Relaxed crystal structures

Y2FeCrO6 (P21/c), relaxed in r2SCANh:
{"group": "P2_1/c", "cell": {"a": 7.564, "b": 5.252, "c": 5.547, "beta": 90.14}, "sites": [["Y", "4e", 0.2516, 0.9819, 0.0676], ["Fe", "2c", 0, 0, 0.5], ["Cr", "2d", 0.5, 0, 0.5], ["O", "4e", 0.2529, 0.1091, 0.4617], ["O", "4e", 0.0558, 0.6926, 0.304], ["O", "4e", 0.4443, 0.6947, 0.3007]]}

FeIn(BO3)2 (R-3), relaxed in r2SCAN+U:
{"group": "R-3", "cell": {"a": 4.74, "c": 15.019}, "sites": [["Fe", "3a", 0, 0, 0], ["In", "3b", 0, 0, 0.5], ["B", "6c", 0, 0, 0.2541], ["O", "18f", 0.0162, 0.2981, 0.7468]]}

LaFe(BO3)2 (R-3), relaxed in r2SCAN+U:
{"group": "R-3", "cell": {"a": 4.901, "c": 16.236}, "sites": [["La", "3a", 0, 0, 0], ["Fe", "3b", 0, 0, 0.5], ["B", "6c", 0, 0, 0.2374], ["O", "18f", 0.0315, 0.4143, 0.9075]]}
